Relaxed surfaces of CaZrO3 (Pnma)

Miller indices refer to the conventional cell with roughly a = 5.8 Å, b = 8.0 Å, c = 5.6 Å. A slab's termination, or an adsorbate's site, needn't be the most stable one. Unless it was free, the lattice is the bulk crystal's, which may come from another functional.

A (010) slab (4 Ca, 12 O and 4 Zr atoms), relaxed in r2SCAN:
20
Lattice="5.5785 0 0 0 5.7707 0 0 0 23.033" pbc="T T F"
O 4.905 5.595 7.481
Ca 2.826 0.274 7.721
O 1.393 1.575 8.899
O 1.81 4.571 8.972
Zr 0.026 5.689 9.251
Zr 2.689 2.894 9.732
O 4.017 1.257 9.838
O 4.404 4.135 10.096
O 0.711 0.241 11.475
Ca 2.991 5.507 11.477
Ca 5.377 2.621 11.556
O 2.078 3.126 11.558
O 3.964 1.25 12.937
O 4.351 4.143 13.195
Zr 0.1 0.009 13.301
Zr 2.763 2.803 13.782
O 0.979 1.686 14.061
O 1.396 4.461 14.134
Ca 5.542 3.16 15.312
O 3.462 2.71 15.552

A (010) slab with F added as an adsorbate (4 Ca, 1 F, 12 O and 4 Zr atoms, net moment 1 μB), relaxed in r2SCAN with the first 12 atoms held:
21
Lattice="5.5785 0 0 0 5.7707 0 0 0 23.033" pbc="T T F"
O 4.905 5.595 6.231
Ca 2.826 0.274 6.471
O 1.393 1.575 7.649
O 1.81 4.571 7.722
Zr 0.026 5.689 8.001
Zr 2.689 2.894 8.482
O 4.017 1.257 8.588
O 4.404 4.135 8.846
O 0.711 0.241 10.225
Ca 2.991 5.507 10.227
Ca 5.377 2.621 10.306
O 2.078 3.126 10.308
O 3.946 1.268 11.688
O 4.402 4.105 11.89
Zr 0.1 0.053 12.156
Zr 2.735 2.841 12.322
O 0.982 1.831 12.704
O 1.584 4.514 12.699
Ca 0.017 3.362 14.064
F 5.145 5.523 14.226
O 3.342 2.863 14.365
